Relaxed point defects in AgHgHf4 (P4/mmm)

Each is one defect in a periodic cell, named by the atoms that it adds and removes. Nearby atoms may have rearranged, and its site needn't be the most stable one. Unless it was free, the lattice is the bulk crystal's, which may come from another functional.

One Ag vacancy (Ag8Hf36Hg9), relaxed in r2SCAN+rVV10:
53
Lattice="9.6956 0 0 0 9.6956 0 0 0 11.8939" pbc="T T T"
Ag 3.311 0 0
Ag 6.385 0 0
Ag 3.241 3.241 0
Ag 6.454 3.241 0
Ag 0 3.311 0
Ag 0 6.385 0
Ag 3.241 6.454 0
Ag 6.454 6.454 0
Hf 1.586 1.586 1.861
Hf 4.848 1.617 1.915
Hf 8.11 1.586 1.861
Hf 1.617 4.848 1.915
Hf 4.848 4.848 1.925
Hf 8.078 4.848 1.915
Hf 1.586 8.11 1.861
Hf 4.848 8.078 1.915
Hf 8.11 8.11 1.861
Hf 0 0 3.911
Hf 3.218 0 3.923
Hf 6.478 0 3.923
Hf 0 3.218 3.923
Hf 3.219 3.219 3.933
Hf 6.476 3.219 3.933
Hf 0 6.478 3.923
Hf 3.219 6.476 3.933
Hf 6.476 6.476 3.933
Hg 1.607 1.607 5.947
Hg 4.848 1.607 5.947
Hg 8.088 1.607 5.947
Hg 1.607 4.848 5.947
Hg 4.848 4.848 5.947
Hg 8.088 4.848 5.947
Hg 1.607 8.088 5.947
Hg 4.848 8.088 5.947
Hg 8.088 8.088 5.947
Hf 0 0 7.983
Hf 3.218 0 7.971
Hf 6.478 0 7.971
Hf 0 3.218 7.971
Hf 3.219 3.219 7.961
Hf 6.476 3.219 7.961
Hf 0 6.478 7.971
Hf 3.219 6.476 7.961
Hf 6.476 6.476 7.961
Hf 1.586 1.586 10.033
Hf 4.848 1.617 9.979
Hf 8.11 1.586 10.033
Hf 1.617 4.848 9.979
Hf 4.848 4.848 9.969
Hf 8.078 4.848 9.979
Hf 1.586 8.11 10.033
Hf 4.848 8.078 9.979
Hf 8.11 8.11 10.033
